Relaxed structures from a DFT study of these cases:
- Br in place of one Ni atom 3.3 Å below the Ni/Si-terminated NiSi(010) surface; axes b < a < c
- Br in place of one Ni atom 5.0 Å below the Ni/Si-terminated NiSi(010) surface; axes b < a < c

They can include metastable forms, forms that only their symmetry keeps from distorting, and reference structures, such as a clean host or a free molecule. Many lattices were held, and may come from another functional. Learned potentials proposed many of the starting structures, and made any amorphous part.

A slab (1 Br, 27 Ni and 28 Si atoms), relaxed in rev-vdW-DF2 with the first 16 atoms held:
56
Lattice="7.6088 0 0 -0.6272 7.5829 0 0 0 23.6" pbc="T T F"
Ni 6.301 1.15 5.5
Ni 0.941 2.583 5.5
Si 3.208 2.787 5.5
Si 6.317 3.427 5.5
Ni 2.183 4.942 5.5
Ni 4.431 6.374 5.5
Si 6.699 6.578 5.5
Si 2.199 7.218 5.5
Si 4.782 0.365 7.181
Si 0.283 1.005 7.181
Ni 2.55 1.209 7.181
Ni 4.799 2.641 7.181
Si 0.664 4.156 7.181
Si 3.774 4.796 7.181
Ni 6.041 5 7.181
Ni 0.681 6.433 7.181
Si 3.191 2.787 8.83
Si 6.327 3.41 8.825
Si 6.691 6.587 8.84
Si 2.203 7.205 8.839
Ni 6.293 1.138 8.865
Ni 0.93 2.569 8.865
Ni 2.172 4.928 8.881
Ni 4.425 6.366 8.875
Si 4.768 0.375 10.528
Si 0.281 0.994 10.537
Ni 2.549 1.209 10.516
Ni 4.802 2.643 10.499
Si 0.64 4.139 10.531
Si 3.792 4.773 10.513
Ni 6.053 4.998 10.504
Ni 0.68 6.437 10.528
Ni 2.172 4.948 12.127
Ni 6.294 1.136 12.211
Ni 0.919 2.563 12.218
Si 3.183 2.782 12.181
Si 6.318 3.404 12.17
Ni 4.428 6.373 12.163
Si 6.686 6.567 12.194
Si 2.228 7.231 12.204
Ni 4.778 2.651 13.842
Si 3.766 4.794 13.8
Ni 6.032 4.945 13.836
Ni 0.69 6.445 13.825
Ni 2.578 1.184 13.875
Si 0.633 4.206 13.854
Si 4.893 0.41 13.954
Si 0.239 0.985 13.953
Ni 0.955 2.572 15.289
Si 3.173 2.887 15.424
Si 6.374 3.123 15.381
Ni 2.166 4.91 15.372
Ni 4.391 6.294 15.362
Si 6.567 6.66 15.372
Si 2.296 7.158 15.468
Br 5.804 3.389 17.595

A slab (1 Br, 27 Ni and 28 Si atoms), relaxed in rev-vdW-DF2 with the first 16 atoms held:
56
Lattice="7.6088 0 0 -0.6272 7.5829 0 0 0 23.6" pbc="T T F"
Ni 6.301 1.15 5.5
Ni 0.941 2.583 5.5
Si 3.208 2.787 5.5
Si 6.317 3.427 5.5
Ni 2.183 4.942 5.5
Ni 4.431 6.374 5.5
Si 6.699 6.578 5.5
Si 2.199 7.218 5.5
Si 4.782 0.365 7.181
Si 0.283 1.005 7.181
Ni 2.55 1.209 7.181
Ni 4.799 2.641 7.181
Si 0.664 4.156 7.181
Si 3.774 4.796 7.181
Ni 6.041 5 7.181
Ni 0.681 6.433 7.181
Si 3.189 2.793 8.825
Si 6.326 3.414 8.831
Si 6.693 6.584 8.843
Si 2.205 7.2 8.831
Ni 6.294 1.139 8.871
Ni 0.928 2.572 8.865
Ni 2.171 4.93 8.875
Ni 4.424 6.363 8.876
Si 4.764 0.367 10.529
Si 0.288 0.993 10.535
Ni 2.55 1.205 10.495
Ni 4.797 2.639 10.493
Si 0.651 4.145 10.537
Si 3.785 4.78 10.521
Ni 6.05 5 10.513
Ni 0.689 6.441 10.533
Ni 6.298 1.125 12.203
Ni 0.926 2.557 12.216
Si 3.171 2.774 12.156
Si 6.315 3.389 12.151
Ni 2.178 4.958 12.152
Ni 4.427 6.377 12.182
Si 6.691 6.573 12.193
Si 2.231 7.261 12.226
Ni 4.751 2.638 13.794
Si 0.647 4.227 13.819
Si 3.769 4.758 13.81
Ni 6.027 4.932 13.799
Ni 0.698 6.461 13.826
Ni 2.61 1.198 13.947
Si 4.919 0.405 13.969
Si 0.26 0.965 13.954
Si 6.424 3.065 15.219
Ni 0.971 2.591 15.278
Ni 2.162 4.89 15.348
Ni 4.396 6.266 15.356
Si 6.572 6.625 15.373
Si 3.212 2.862 15.538
Si 2.303 7.127 15.477
Br 4.326 2.577 17.552

A slab (1 Br, 27 Ni and 28 Si atoms), relaxed in rev-vdW-DF2 with the first 16 atoms held:
56
Lattice="7.6088 0 0 -0.6272 7.5829 0 0 0 23.6" pbc="T T F"
Ni 6.301 1.15 5.5
Ni 0.941 2.583 5.5
Si 3.208 2.787 5.5
Si 6.317 3.427 5.5
Ni 2.183 4.942 5.5
Ni 4.431 6.374 5.5
Si 6.699 6.578 5.5
Si 2.199 7.218 5.5
Si 4.782 0.365 7.181
Si 0.283 1.005 7.181
Ni 2.55 1.209 7.181
Ni 4.799 2.641 7.181
Si 0.664 4.156 7.181
Si 3.774 4.796 7.181
Ni 6.041 5 7.181
Ni 0.681 6.433 7.181
Si 3.194 2.793 8.832
Si 6.318 3.418 8.839
Si 6.687 6.582 8.836
Si 2.213 7.2 8.824
Ni 6.289 1.139 8.873
Ni 0.928 2.573 8.868
Ni 2.176 4.93 8.872
Ni 4.426 6.364 8.874
Si 4.766 0.361 10.541
Si 0.278 0.977 10.528
Ni 2.548 1.199 10.484
Ni 4.799 2.637 10.511
Si 0.644 4.161 10.514
Si 3.791 4.789 10.525
Ni 6.052 5.009 10.536
Ni 0.684 6.445 10.512
Si 3.164 2.766 12.149
Ni 2.161 4.96 12.132
Ni 6.306 1.125 12.223
Ni 0.925 2.558 12.156
Si 6.338 3.384 12.155
Ni 4.426 6.386 12.216
Si 6.716 6.588 12.22
Si 2.201 7.247 12.213
Ni 4.778 2.631 13.776
Si 0.652 4.201 13.83
Si 3.757 4.741 13.769
Ni 6.031 4.937 13.78
Ni 2.583 1.214 13.907
Ni 0.694 6.468 13.901
Si 4.85 0.405 13.952
Si 0.268 1.034 13.967
Si 6.387 3.17 15.315
Ni 4.362 6.256 15.304
Si 6.518 6.659 15.326
Ni 0.956 2.62 15.36
Ni 2.178 4.9 15.35
Si 3.226 2.908 15.467
Si 2.263 7.163 15.531
Br 2.322 0.344 17.634

A slab (1 Br, 27 Ni and 28 Si atoms), relaxed in rev-vdW-DF2 with the first 16 atoms held:
56
Lattice="7.6088 0 0 -0.6272 7.5829 0 0 0 23.6" pbc="T T F"
Ni 6.301 1.15 5.5
Ni 0.941 2.583 5.5
Si 3.208 2.787 5.5
Si 6.317 3.427 5.5
Ni 2.183 4.942 5.5
Ni 4.431 6.374 5.5
Si 6.699 6.578 5.5
Si 2.199 7.218 5.5
Si 4.782 0.365 7.181
Si 0.283 1.005 7.181
Ni 2.55 1.209 7.181
Ni 4.799 2.641 7.181
Si 0.664 4.156 7.181
Si 3.774 4.796 7.181
Ni 6.041 5 7.181
Ni 0.681 6.433 7.181
Si 3.194 2.786 8.836
Si 6.324 3.399 8.819
Si 6.691 6.59 8.836
Si 2.211 7.215 8.846
Ni 6.287 1.132 8.865
Ni 0.932 2.561 8.878
Ni 2.178 4.939 8.877
Ni 4.424 6.368 8.865
Ni 2.555 1.2 10.533
Ni 4.801 2.634 10.507
Si 0.629 4.177 10.495
Si 3.791 4.787 10.526
Ni 6.045 4.994 10.472
Ni 0.678 6.456 10.522
Si 4.794 0.357 10.561
Si 0.258 0.989 10.552
Ni 0.941 2.586 12.122
Ni 2.172 4.944 12.116
Si 3.189 2.757 12.185
Si 6.339 3.401 12.162
Ni 4.417 6.352 12.214
Si 6.642 6.554 12.164
Ni 6.315 1.113 12.284
Si 2.19 7.286 12.275
Ni 0.671 6.346 13.662
Si 0.669 0.971 13.779
Ni 4.773 2.68 13.816
Si 3.746 4.78 13.804
Si 4.444 0.453 13.905
Si 0.732 4.101 13.879
Ni 6.098 4.921 13.856
Ni 6.333 1.032 15.021
Ni 4.516 6.36 15.255
Ni 0.897 2.481 15.408
Si 3.099 2.653 15.375
Si 6.734 6.653 15.354
Si 6.378 3.232 15.476
Ni 2.279 4.833 15.496
Si 4.55 4.466 16.432
Br 0.773 6.14 17.015

A slab (1 Br, 27 Ni and 28 Si atoms), relaxed in rev-vdW-DF2 with the first 16 atoms held:
56
Lattice="7.6088 0 0 -0.6272 7.5829 0 0 0 23.6" pbc="T T F"
Ni 6.301 1.15 5.5
Ni 0.941 2.583 5.5
Si 3.208 2.787 5.5
Si 6.317 3.427 5.5
Ni 2.183 4.942 5.5
Ni 4.431 6.374 5.5
Si 6.699 6.578 5.5
Si 2.199 7.218 5.5
Si 4.782 0.365 7.181
Si 0.283 1.005 7.181
Ni 2.55 1.209 7.181
Ni 4.799 2.641 7.181
Si 0.664 4.156 7.181
Si 3.774 4.796 7.181
Ni 6.041 5 7.181
Ni 0.681 6.433 7.181
Si 3.186 2.787 8.838
Si 6.325 3.418 8.831
Si 6.683 6.585 8.828
Si 2.21 7.215 8.844
Ni 6.291 1.142 8.867
Ni 0.93 2.564 8.877
Ni 2.175 4.936 8.866
Ni 4.423 6.363 8.876
Si 4.785 0.372 10.534
Si 0.285 0.978 10.53
Ni 4.795 2.647 10.492
Si 0.64 4.165 10.508
Si 3.772 4.778 10.537
Ni 6.043 5.01 10.508
Ni 0.68 6.44 10.498
Ni 2.56 1.198 10.552
Ni 2.143 4.945 12.145
Ni 6.333 1.134 12.208
Ni 0.958 2.574 12.153
Si 6.349 3.411 12.158
Ni 4.411 6.392 12.211
Si 6.688 6.566 12.21
Si 3.223 2.674 12.258
Si 2.142 7.242 12.261
Si 3.785 4.714 13.691
Si 4.544 0.552 13.772
Si 0.495 1.027 13.816
Ni 6.106 4.957 13.849
Ni 4.876 2.752 13.852
Si 0.716 4.086 13.899
Ni 0.671 6.389 13.886
Ni 6.268 1.057 15.135
Ni 4.396 6.349 15.225
Si 2.266 7.136 15.288
Ni 2.295 4.869 15.384
Si 6.609 6.657 15.404
Ni 0.969 2.553 15.478
Si 6.471 3.25 15.536
Si 4.365 4.164 16.063
Br 2.407 1.222 16.91

A slab (1 Br, 27 Ni and 28 Si atoms), relaxed in rev-vdW-DF2 with the first 16 atoms held:
56
Lattice="7.6088 0 0 -0.6272 7.5829 0 0 0 23.6" pbc="T T F"
Ni 6.301 1.15 5.5
Ni 0.941 2.583 5.5
Si 3.208 2.787 5.5
Si 6.317 3.427 5.5
Ni 2.183 4.942 5.5
Ni 4.431 6.374 5.5
Si 6.699 6.578 5.5
Si 2.199 7.218 5.5
Si 4.782 0.365 7.181
Si 0.283 1.005 7.181
Ni 2.55 1.209 7.181
Ni 4.799 2.641 7.181
Si 0.664 4.156 7.181
Si 3.774 4.796 7.181
Ni 6.041 5 7.181
Ni 0.681 6.433 7.181
Ni 6.264 1.147 8.846
Si 6.283 3.436 8.843
Si 2.227 7.196 8.836
Ni 0.905 2.584 8.913
Si 3.177 2.78 8.855
Ni 2.206 4.943 8.893
Ni 4.446 6.323 8.871
Si 6.696 6.604 8.86
Si 0.591 4.303 10.368
Si 4.804 0.305 10.529
Si 0.205 1.007 10.548
Ni 2.569 1.154 10.464
Ni 4.796 2.65 10.492
Si 3.777 4.799 10.619
Ni 6.053 5.02 10.606
Ni 0.654 6.523 10.599
Ni 6.192 1.174 12.32
Ni 2.236 5.192 12.262
Ni 4.431 6.403 12.315
Si 6.702 6.658 12.349
Si 3.721 2.05 12.362
Br 1.246 3.133 12.448
Si 5.972 3.488 12.351
Si 2.109 7.36 12.357
Si 3.728 4.823 14.021
Ni 6.008 5.024 14.023
Ni 0.656 6.55 14.074
Si 4.856 0.282 14.151
Si 0.179 1.002 14.182
Ni 4.75 2.659 14.229
Ni 2.597 1.126 14.295
Si 0.49 4.392 14.548
Ni 0.839 2.565 15.708
Ni 2.245 4.918 15.742
Ni 4.455 6.238 15.707
Ni 6.216 1.106 15.761
Si 3.106 2.848 15.809
Si 6.67 6.645 15.817
Si 2.365 7.142 15.848
Si 6.266 3.418 15.866

A slab (1 Br, 27 Ni and 28 Si atoms), relaxed in rev-vdW-DF2 with the first 16 atoms held:
56
Lattice="7.6088 0 0 -0.6272 7.5829 0 0 0 23.6" pbc="T T F"
Ni 6.301 1.15 5.5
Ni 0.941 2.583 5.5
Si 3.208 2.787 5.5
Si 6.317 3.427 5.5
Ni 2.183 4.942 5.5
Ni 4.431 6.374 5.5
Si 6.699 6.578 5.5
Si 2.199 7.218 5.5
Si 4.782 0.365 7.181
Si 0.283 1.005 7.181
Ni 2.55 1.209 7.181
Ni 4.799 2.641 7.181
Si 0.664 4.156 7.181
Si 3.774 4.796 7.181
Ni 6.041 5 7.181
Ni 0.681 6.433 7.181
Si 3.179 2.788 8.824
Si 6.305 3.426 8.846
Si 2.217 7.179 8.815
Ni 6.295 1.14 8.872
Ni 0.915 2.575 8.894
Ni 2.172 4.92 8.854
Ni 4.435 6.357 8.869
Si 6.702 6.592 8.86
Si 4.764 0.341 10.532
Ni 2.553 1.173 10.456
Ni 4.751 2.605 10.508
Si 3.794 4.765 10.518
Ni 6.06 5.031 10.55
Ni 0.692 6.441 10.524
Si 0.289 1.088 10.596
Si 0.671 4.124 10.572
Si 6.259 3.36 12.084
Ni 2.238 4.918 12.131
Si 3.019 2.641 12.193
Ni 4.414 6.395 12.2
Si 6.718 6.691 12.202
Si 2.164 7.248 12.221
Ni 6.314 1.147 12.257
Ni 4.776 2.61 13.743
Br 0.603 4.121 13.713
Ni 5.997 5 13.685
Si 3.756 4.725 13.862
Si 4.886 0.331 13.987
Si 0.328 1.113 14.048
Ni 2.62 1.106 14.021
Ni 0.619 6.553 13.97
Ni 4.607 6.173 15.442
Ni 6.273 1.446 15.492
Si 2.443 6.88 15.529
Ni 1.058 2.854 15.627
Si 3.321 2.51 15.656
Si 6.678 6.867 15.714
Si 5.459 3.829 15.766
Ni 2.88 4.648 16.073
Si 0.731 5.243 16.375

A slab (1 Br, 27 Ni and 28 Si atoms), relaxed in rev-vdW-DF2 with the first 16 atoms held:
56
Lattice="7.6088 0 0 -0.6272 7.5829 0 0 0 23.6" pbc="T T F"
Ni 6.301 1.15 5.5
Ni 0.941 2.583 5.5
Si 3.208 2.787 5.5
Si 6.317 3.427 5.5
Ni 2.183 4.942 5.5
Ni 4.431 6.374 5.5
Si 6.699 6.578 5.5
Si 2.199 7.218 5.5
Si 4.782 0.365 7.181
Si 0.283 1.005 7.181
Ni 2.55 1.209 7.181
Ni 4.799 2.641 7.181
Si 0.664 4.156 7.181
Si 3.774 4.796 7.181
Ni 6.041 5 7.181
Ni 0.681 6.433 7.181
Si 2.278 7.055 8.641
Ni 6.273 1.118 8.821
Ni 0.905 2.611 8.809
Si 3.266 2.798 8.852
Si 6.266 3.465 8.858
Si 6.7 6.538 8.933
Ni 2.184 4.851 8.961
Ni 4.419 6.337 8.954
Si 5.069 0.281 10.685
Br 2.153 0.712 10.68
Si 7.29 1.746 10.691
Ni 4.883 2.605 10.681
Si 0.716 4.014 10.682
Si 3.764 4.707 10.674
Ni 6.032 4.953 10.676
Ni 0.598 6.189 10.676
Ni 2.194 4.84 12.384
Ni 4.418 6.335 12.401
Si 6.689 6.545 12.402
Si 3.301 2.785 12.524
Si 6.26 3.467 12.506
Ni 6.266 1.123 12.559
Ni 0.919 2.608 12.552
Si 2.284 7.041 12.723
Ni 2.585 1.187 14.145
Ni 0.622 6.427 14.141
Si 4.815 0.351 14.235
Si 0.31 0.995 14.178
Ni 4.828 2.653 14.248
Si 0.648 4.174 14.172
Si 3.774 4.785 14.163
Ni 6.037 5.019 14.171
Ni 0.932 2.562 15.716
Ni 2.151 4.918 15.713
Ni 6.324 1.127 15.75
Si 3.174 2.855 15.831
Ni 4.388 6.325 15.753
Si 6.658 6.622 15.848
Si 6.423 3.428 15.859
Si 2.238 7.196 15.856

A slab (1 Br, 27 Ni and 28 Si atoms), relaxed in rev-vdW-DF2 with the first 16 atoms held:
56
Lattice="7.6088 0 0 -0.6272 7.5829 0 0 0 23.6" pbc="T T F"
Ni 6.301 1.15 5.5
Ni 0.941 2.583 5.5
Si 3.208 2.787 5.5
Si 6.317 3.427 5.5
Ni 2.183 4.942 5.5
Ni 4.431 6.374 5.5
Si 6.699 6.578 5.5
Si 2.199 7.218 5.5
Si 4.782 0.365 7.181
Si 0.283 1.005 7.181
Ni 2.55 1.209 7.181
Ni 4.799 2.641 7.181
Si 0.664 4.156 7.181
Si 3.774 4.796 7.181
Ni 6.041 5 7.181
Ni 0.681 6.433 7.181
Ni 6.234 1.13 8.796
Ni 0.883 2.675 8.801
Si 3.226 2.777 8.824
Si 2.281 7.118 8.758
Si 6.25 3.43 8.906
Ni 4.459 6.273 8.874
Si 6.713 6.525 8.878
Ni 2.193 4.872 8.986
Si 5.518 0.09 10.691
Si 3.251 0.854 10.659
Br 0.867 1.259 10.686
Ni 4.744 2.566 10.685
Si 0.624 4.161 10.684
Si 3.763 4.757 10.677
Ni 6.02 4.997 10.678
Ni 0.655 6.385 10.672
Ni 2.2 4.877 12.365
Si 3.239 2.774 12.545
Si 6.241 3.422 12.463
Ni 4.462 6.254 12.497
Si 6.706 6.519 12.466
Ni 6.203 1.128 12.594
Ni 0.892 2.701 12.567
Si 2.305 7.127 12.568
Si 0.306 1.022 14.142
Ni 0.687 6.452 14.11
Si 4.77 0.326 14.213
Ni 2.572 1.185 14.176
Ni 4.772 2.64 14.242
Si 0.669 4.199 14.209
Si 3.762 4.778 14.188
Ni 6.049 4.976 14.18
Ni 6.302 1.108 15.701
Ni 0.919 2.554 15.734
Si 6.405 3.376 15.802
Ni 2.163 4.916 15.757
Ni 4.402 6.322 15.752
Si 6.67 6.644 15.775
Si 3.155 2.843 15.858
Si 2.243 7.188 15.862
